Relaxed structures from a DFT study of gaseous HfCl4(thf); name: tetrachloro(tetrahydrofuran)hafnium

They can include metastable forms and fragments. An ion may have rearranged or come apart. Learned potentials proposed many of the starting structures.

The neutral form of HfCl4(thf) (4 C, 4 Cl, 8 H, 1 Hf and 1 O atoms, singlet), relaxed in ωB97X-D3(BJ):
18
pbc="F F F"
Hf -2.333 -1.056 -0.322
Cl -1.494 -3.058 0.579
Cl -1.529 -0.367 -2.435
Cl -4.379 -1.904 -1.076
Cl -3.205 0.569 1.137
C 2.006 0.152 0.369
C 1.326 1.392 -0.214
C -0.102 1.245 0.285
O -0.327 -0.198 0.354
C 0.935 -0.912 0.194
H 2.233 0.298 1.437
H 2.938 -0.118 -0.147
H 1.78 2.338 0.116
H 1.347 1.361 -1.315
H -0.251 1.645 1.299
H -0.852 1.68 -0.388
H 0.956 -1.714 0.942
H 0.949 -1.353 -0.815

The cation of HfCl4(thf) (4 C, 4 Cl, 8 H, 1 Hf and 1 O atoms, charge +1, doublet), relaxed in ωB97X-D3(BJ):
18
pbc="F F F"
Hf 2.122 -0.98 0.792
Cl 2.908 1.238 0.068
Cl 1.493 -1.43 2.949
Cl 2.248 -2.819 -0.568
Cl 4.519 -0.481 1.117
C -1.561 1.22 -0.041
C -1.729 0.138 -1.112
C -0.333 -0.444 -1.232
O 0.215 -0.333 0.147
C -0.646 0.556 0.972
H -2.512 1.519 0.42
H -1.085 2.12 -0.461
H -2.44 -0.635 -0.783
H -2.078 0.539 -2.073
H 0.326 0.149 -1.885
H -0.289 -1.505 -1.507
H -1.172 -0.098 1.682
H 0.016 1.246 1.515

The anion of HfCl4(thf) (4 C, 4 Cl, 8 H, 1 Hf and 1 O atoms, charge -1, doublet), relaxed in ωB97X-D3(BJ):
18
pbc="F F F"
Hf -2.432 -0.692 -0.802
Cl -2.6 1.407 -2.051
Cl -1.897 -1.881 1.293
Cl -4.816 -0.857 -0.423
Cl -1.197 -2.085 -2.432
C 1.821 -0.241 0.721
C 1.444 1.242 0.682
C -0.055 1.161 0.418
O -0.211 0.029 -0.454
C 0.946 -0.836 -0.379
H 1.547 -0.675 1.696
H 2.892 -0.429 0.547
H 1.675 1.781 1.614
H 1.955 1.754 -0.151
H -0.621 0.97 1.346
H -0.485 2.032 -0.095
H 0.601 -1.855 -0.164
H 1.433 -0.826 -1.366

The neutral form of HfCl3(thf) (4 C, 3 Cl, 8 H, 1 Hf and 1 O atoms, doublet), relaxed in ωB97X-D3(BJ):
17
pbc="F F F"
Hf -1.681 1.304 1.611
Cl -0.425 -0.229 2.936
Cl -3.498 1.081 0.097
Cl -2.075 3.185 2.95
C 0.589 -1.229 -1.274
C 1.631 -0.569 -0.367
C 1.009 0.792 -0.103
O -0.426 0.538 -0.074
C -0.725 -0.769 -0.658
H 0.682 -0.856 -2.306
H 0.667 -2.325 -1.298
H 1.73 -1.125 0.579
H 2.624 -0.486 -0.83
H 1.296 1.236 0.86
H 1.2 1.513 -0.913
H -1.548 -0.628 -1.37
H -1.051 -1.433 0.158

The cation of HfCl3(thf) (4 C, 3 Cl, 8 H, 1 Hf and 1 O atoms, charge +1, singlet), relaxed in ωB97X-D3(BJ):
17
pbc="F F F"
Hf -1.766 1.126 1.582
Cl -1.133 0.403 3.662
Cl -3.821 0.376 0.902
Cl -1.41 3.37 1.292
C 0.615 -0.908 -1.515
C 1.682 -0.542 -0.478
C 1.032 0.586 0.301
O -0.421 0.232 0.278
C -0.676 -0.852 -0.722
H 0.596 -0.176 -2.337
H 0.769 -1.905 -1.949
H 1.899 -1.394 0.185
H 2.626 -0.213 -0.934
H 1.33 0.653 1.357
H 1.118 1.566 -0.19
H -1.567 -0.557 -1.292
H -0.873 -1.766 -0.143

The anion of HfCl3(thf) (4 C, 3 Cl, 8 H, 1 Hf and 1 O atoms, charge -1, singlet), relaxed in ωB97X-D3(BJ):
17
pbc="F F F"
Hf -0.585 2.317 1.032
Cl -2.477 2.664 -0.462
Cl 1.385 1.285 2.061
Cl -0.419 4.486 2.038
C 0.783 -1.59 0.143
C 0.954 -0.739 -1.136
C -0.368 0.018 -1.251
O -0.783 0.186 0.113
C -0.511 -1.054 0.78
H 0.693 -2.665 -0.081
H 1.632 -1.446 0.824
H 1.771 -0.014 -1.001
H 1.162 -1.343 -2.034
H -1.147 -0.563 -1.78
H -0.289 1.018 -1.698
H -1.37 -1.725 0.601
H -0.431 -0.836 1.852
